Relaxed crystal structures

BiAs3O9 (P-3m1), relaxed in r2SCAN:
{"group": "P-3m1", "cell": {"a": 8.436, "c": 5.13}, "sites": [["Bi", "2d", "1/3", "2/3", 0], ["As", "6h", 0.3284, 0, 0.5], ["O", "6i", 0.129, 0.871, 0.3019], ["O", "6i", 0.4611, 0.5389, 0.2995], ["O", "6i", 0.7901, 0.2099, 0.2958]]}

BiTa3O9 (P-3m1), relaxed in r2SCAN:
{"group": "P-3m1", "cell": {"a": 9.22, "c": 4.997}, "sites": [["Bi", "2d", "1/3", "2/3", -0.0126], ["Ta", "6h", 0.3325, 0, 0.5], ["O", "6i", 0.1317, 0.8683, 0.2952], ["O", "6i", 0.4644, 0.5356, 0.272], ["O", "6i", 0.7817, 0.2183, 0.2863]]}

BiRh3O6 (C2/m), relaxed in r2SCAN:
{"group": "C2/m", "cell": {"a": 5.336, "b": 9.213, "c": 5.641, "beta": 108.34}, "sites": [["Bi", "2c", 0, 0, 0.5], ["Rh", "2b", 0, 0.5, 0], ["Rh", "4g", 0, 0.1686, 0], ["O", "4i", 0.2254, 0, 0.1931], ["O", "8j", 0.2348, 0.3361, 0.1952]]}

Bi2Zr6O15 (P21), relaxed in r2SCAN:
{"group": "P2_1", "cell": {"a": 21.454, "b": 5.234, "c": 5.374, "beta": 99.86}, "sites": [["Bi", "2a", 0.0609, 0.04, 0.94], ["Bi", "2a", 0.0864, 0.5258, 0.4704], ["Zr", "2a", 0.1934, 0.61, 0.0304], ["Zr", "2a", 0.1948, 1.0426, 0.5331], ["Zr", "2a", 0.3264, 0.1185, 0.9546], ["Zr", "2a", 0.326, 0.5388, 0.4536], ["Zr", "2a", 0.4338, 0.6205, 0.0374], ["Zr", "2a", 0.4338, 1.0374, 0.5377], ["O", "2a", -0.0093, 0.1791, 0.1688], ["O", "2a", 0.123, 0.8324, 0.2186], ["O", "2a", 0.133, 0.8132, 0.7144], ["O", "2a", 0.1522, 0.3275, 0.7568], ["O", "2a", 0.1508, 0.3298, 0.2649], ["O", "2a", 0.245, 0.9063, 0.8942], ["O", "2a", 0.2424, 0.7494, 0.3886], ["O", "2a", 0.2757, 0.4063, 0.0899], ["O", "2a", 0.2771, 0.25, 0.5907], ["O", "2a", 0.3681, 0.8352, 0.2221], ["O", "2a", 0.3679, 0.8222, 0.7211], ["O", "2a", 0.3924, 0.3367, 0.7704], ["O", "2a", 0.3916, 0.3222, 0.2706], ["O", "2a", 0.4839, 0.9072, 0.9003], ["O", "2a", 0.484, 0.7505, 0.4007]]}

Bi2Al8O15 (C2/c), relaxed in r2SCAN:
{"group": "C2/c", "cell": {"a": 40.207, "b": 4.801, "c": 5.179, "beta": 93.12}, "sites": [["Bi", "8f", 0.0387, 0.7341, 0.4736], ["Al", "8f", 0.1039, 0.2426, 0.6186], ["Al", "8f", 0.138, 0.2506, 0.0672], ["Al", "8f", 0.1896, 0.7497, 0.2208], ["Al", "8f", 0.2243, 0.75, 0.6732], ["O", "4e", 0, 0.4839, 0.25], ["O", "8f", 0.0594, 0.6452, 0.0911], ["O", "8f", 0.095, 0.0941, 0.9559], ["O", "8f", 0.12, 0.5561, 0.8395], ["O", "8f", 0.1476, 0.0969, 0.7186], ["O", "8f", 0.1804, 0.5965, 0.5684], ["O", "8f", 0.2071, 0.056, 0.4472], ["O", "8f", 0.2333, 0.5967, 0.326]]}

Bi2Zr6O15 (Pc), relaxed in r2SCAN:
{"group": "Pc", "cell": {"a": 20.863, "b": 5.256, "c": 5.373, "beta": 94.9}, "sites": [["Bi", "2a", 0, 0.2173, 0], ["Bi", "2a", 0.1397, 0.2628, 0.6678], ["Zr", "2a", 0.2601, 0.2162, 0.2442], ["Zr", "2a", 0.3942, 0.2901, 0.9514], ["Zr", "2a", 0.5033, 0.2079, 0.4778], ["Zr", "2a", 0.6378, 0.2928, 0.1875], ["Zr", "2a", 0.7468, 0.2074, 0.7153], ["Zr", "2a", 0.8815, 0.2925, 0.432], ["O", "2a", 0.0659, 0.1761, 0.3556], ["O", "2a", 0.193, 0.0129, 0.9887], ["O", "2a", 0.215, 0.4749, 0.4858], ["O", "2a", 0.3099, 0.081, 0.9286], ["O", "2a", 0.3433, 0.4215, 0.2654], ["O", "2a", 0.4361, 0.0064, 0.7265], ["O", "2a", 0.4606, 0.492, 0.7023], ["O", "2a", 0.5538, 0.0801, 0.1642], ["O", "2a", 0.5865, 0.4205, 0.5003], ["O", "2a", 0.6799, 0.0072, 0.9629], ["O", "2a", 0.704, 0.493, 0.9388], ["O", "2a", 0.7987, 0.0746, 0.4062], ["O", "2a", 0.8289, 0.4236, 0.736], ["O", "2a", 0.929, 0.005, 0.1926], ["O", "2a", 0.9442, 0.4933, 0.1876]]}

Bi2Zr6O15 (P-1), relaxed in r2SCAN:
{"group": "P-1", "cell": {"a": 5.21, "b": 5.216, "c": 22.356, "alpha": 90.96, "beta": 98.86, "gamma": 89.89}, "sites": [["Bi", "2i", 0.275, -0.0024, 0.0616], ["Bi", "2i", 0.7499, 0.5042, 0.0886], ["Zr", "2i", 0.308, 0.4369, 0.193], ["Zr", "2i", 0.7437, 0.9403, 0.2107], ["Zr", "2i", 0.2875, 0.0279, 0.3114], ["Zr", "2i", 0.7384, 0.53, 0.3308], ["Zr", "2i", 0.2809, 0.4521, 0.4309], ["Zr", "2i", 0.7289, 0.9542, 0.4499], ["O", "2i", 0.9098, 0.8269, 0.0412], ["O", "2i", 0.1187, 0.3036, 0.1038], ["O", "2i", 0.4609, 0.7417, 0.1383], ["O", "2i", 0.5902, 0.2326, 0.1545], ["O", "2i", 0.9587, 0.6623, 0.1698], ["O", "2i", 0.0858, 0.1594, 0.2255], ["O", "2i", 0.4731, 0.7237, 0.2563], ["O", "2i", 0.5654, 0.235, 0.2693], ["O", "2i", 0.9569, 0.7978, 0.2938], ["O", "2i", 0.0731, 0.3065, 0.3462], ["O", "2i", 0.4629, 0.747, 0.375], ["O", "2i", 0.5556, 0.237, 0.3872], ["O", "2i", 0.9456, 0.6753, 0.4148], ["O", "2i", 0.0646, 0.1777, 0.4655], ["O", "2i", 0.4537, 0.744, 0.494]]}

Bi2Zr5O13 (P21/c), relaxed in PBEsol:
{"group": "P2_1/c", "cell": {"a": 5.125, "b": 38.388, "c": 5.304, "beta": 98.4}, "sites": [["Bi", "4e", 0.2653, 0.201, 0.7188], ["Bi", "4e", 0.7236, 0.2151, 0.2817], ["Zr", "4e", 0.2783, 0.0056, 0.21], ["Zr", "4e", 0.2732, 0.062, 0.7094], ["Zr", "4e", 0.7251, 0.0737, 0.2905], ["Zr", "4e", 0.7116, 0.1303, 0.7862], ["Zr", "4e", 0.2802, 0.1411, 0.2065], ["O", "4e", 0.8606, 0.2304, 0.672], ["O", "4e", 0.073, 0.0215, 0.8395], ["O", "4e", 0.0724, 0.0462, 0.3386], ["O", "4e", 0.5504, 0.0328, 0.5196], ["O", "4e", 0.5515, 0.0351, 0.0202], ["O", "4e", 0.9237, 0.0892, 0.6616], ["O", "4e", 0.9252, 0.1152, 0.1628], ["O", "4e", 0.4434, 0.1002, 0.9815], ["O", "4e", 0.4462, 0.1026, 0.4779], ["O", "4e", 0.0646, 0.1576, 0.8285], ["O", "4e", 0.0958, 0.1904, 0.3129], ["O", "4e", 0.5351, 0.1674, 0.5158], ["O", "4e", 0.5501, 0.1676, 0.0187]]}

Bi2Zr5O13 (P21/c), relaxed in r2SCAN:
{"group": "P2_1/c", "cell": {"a": 5.153, "b": 38.521, "c": 5.338, "beta": 98.28}, "sites": [["Bi", "4e", 0.2647, 0.2006, 0.7174], ["Bi", "4e", 0.7267, 0.2152, 0.282], ["Zr", "4e", 0.2774, 0.0055, 0.21], ["Zr", "4e", 0.2717, 0.0621, 0.7094], ["Zr", "4e", 0.7262, 0.0735, 0.2904], ["Zr", "4e", 0.7114, 0.1304, 0.786], ["Zr", "4e", 0.2799, 0.141, 0.2064], ["O", "4e", 0.8642, 0.2311, 0.6647], ["O", "4e", 0.0719, 0.0219, 0.842], ["O", "4e", 0.0713, 0.0458, 0.3409], ["O", "4e", 0.5494, 0.0328, 0.5213], ["O", "4e", 0.5508, 0.035, 0.022], ["O", "4e", 0.9244, 0.0895, 0.6591], ["O", "4e", 0.9261, 0.1149, 0.1602], ["O", "4e", 0.4435, 0.1002, 0.9798], ["O", "4e", 0.4469, 0.1025, 0.4762], ["O", "4e", 0.0621, 0.1581, 0.8286], ["O", "4e", 0.0915, 0.1899, 0.3164], ["O", "4e", 0.5324, 0.1674, 0.517], ["O", "4e", 0.5475, 0.1673, 0.0187]]}

Bi2Zr6O15 (P-1), relaxed in PBEsol:
{"group": "P-1", "cell": {"a": 5.183, "b": 5.21, "c": 22.171, "alpha": 90.99, "beta": 99.03, "gamma": 89.93}, "sites": [["Bi", "2i", 0.2752, -0.0017, 0.0609], ["Bi", "2i", 0.7469, 0.5038, 0.0879], ["Zr", "2i", 0.3111, 0.4353, 0.1927], ["Zr", "2i", 0.7446, 0.9376, 0.2106], ["Zr", "2i", 0.2901, 0.0292, 0.3111], ["Zr", "2i", 0.7382, 0.5309, 0.331], ["Zr", "2i", 0.2825, 0.4506, 0.4307], ["Zr", "2i", 0.7278, 0.9528, 0.45], ["O", "2i", 0.8955, 0.8411, 0.042], ["O", "2i", 0.1267, 0.3173, 0.1013], ["O", "2i", 0.4647, 0.7387, 0.1391], ["O", "2i", 0.5896, 0.2264, 0.153], ["O", "2i", 0.9607, 0.657, 0.1709], ["O", "2i", 0.0888, 0.154, 0.224], ["O", "2i", 0.4731, 0.723, 0.2568], ["O", "2i", 0.5685, 0.2357, 0.2685], ["O", "2i", 0.9566, 0.8026, 0.295], ["O", "2i", 0.076, 0.3113, 0.3449], ["O", "2i", 0.4623, 0.7476, 0.3755], ["O", "2i", 0.5575, 0.2359, 0.3865], ["O", "2i", 0.9441, 0.6698, 0.4161], ["O", "2i", 0.0668, 0.1722, 0.4642], ["O", "2i", 0.4523, 0.7433, 0.4946]]}

Bi2Zr5O13 (P21/c), relaxed in r2SCAN:
{"group": "P2_1/c", "cell": {"a": 5.218, "b": 5.217, "c": 39.357, "beta": 98.77}, "sites": [["Bi", "4e", 0.274, 0.9941, 0.035], ["Bi", "4e", 0.7492, 0.4985, 0.0503], ["Zr", "4e", 0.3062, 0.4241, 0.1096], ["Zr", "4e", 0.7416, 0.926, 0.1196], ["Zr", "4e", 0.2842, 0.0068, 0.1768], ["Zr", "4e", 0.7355, 0.5075, 0.1878], ["Zr", "4e", 0.2764, 0.4226, 0.2446], ["O", "4e", 0.9096, 0.8242, 0.0233], ["O", "4e", 0.1173, 0.2966, 0.0589], ["O", "4e", 0.4601, 0.7322, 0.0785], ["O", "4e", 0.5882, 0.2223, 0.0878], ["O", "4e", 0.9575, 0.6516, 0.0963], ["O", "4e", 0.0832, 0.145, 0.1281], ["O", "4e", 0.4709, 0.7064, 0.1454], ["O", "4e", 0.5625, 0.2166, 0.1529], ["O", "4e", 0.9546, 0.7767, 0.1666], ["O", "4e", 0.0687, 0.2813, 0.1967], ["O", "4e", 0.4597, 0.7208, 0.2127], ["O", "4e", 0.5508, 0.2103, 0.2199], ["O", "4e", 0.9423, 0.6488, 0.2353]]}

Bi2Zr5O13 (P-1), relaxed in r2SCAN:
{"group": "P-1", "cell": {"a": 8.321, "b": 8.364, "c": 8.348, "alpha": 70.42, "beta": 71.28, "gamma": 70.6}, "sites": [["Bi", "2i", 0.7194, 0.8487, 0.4347], ["Bi", "2i", 0.4275, 0.715, 0.8552], ["Zr", "1a", 0, 0, 0], ["Zr", "1h", 0.5, 0.5, 0.5], ["Zr", "2i", 0.3878, 0.9167, 0.2111], ["Zr", "2i", 0.0839, 0.79, 0.6203], ["Zr", "2i", 0.795, 0.6085, 0.0862], ["Zr", "2i", 0.1499, 0.5855, 0.2957], ["O", "2i", 0.4826, 0.0404, 0.335], ["O", "2i", 0.2964, 0.4965, 0.0662], ["O", "2i", 0.0268, 0.3649, 0.4568], ["O", "2i", 0.8462, 0.9771, 0.6029], ["O", "2i", 0.6092, 0.8452, 0.9827], ["O", "2i", 0.9893, 0.625, 0.8597], ["O", "2i", 0.1399, 0.9132, 0.7754], ["O", "2i", 0.9382, 0.7443, 0.1598], ["O", "2i", 0.7746, 0.1409, 0.904], ["O", "2i", 0.2749, 0.6997, 0.4019], ["O", "2i", 0.6893, 0.4034, 0.2855], ["O", "2i", 0.4054, 0.2846, 0.6959], ["O", "2i", 0.6327, 0.6066, 0.6235]]}
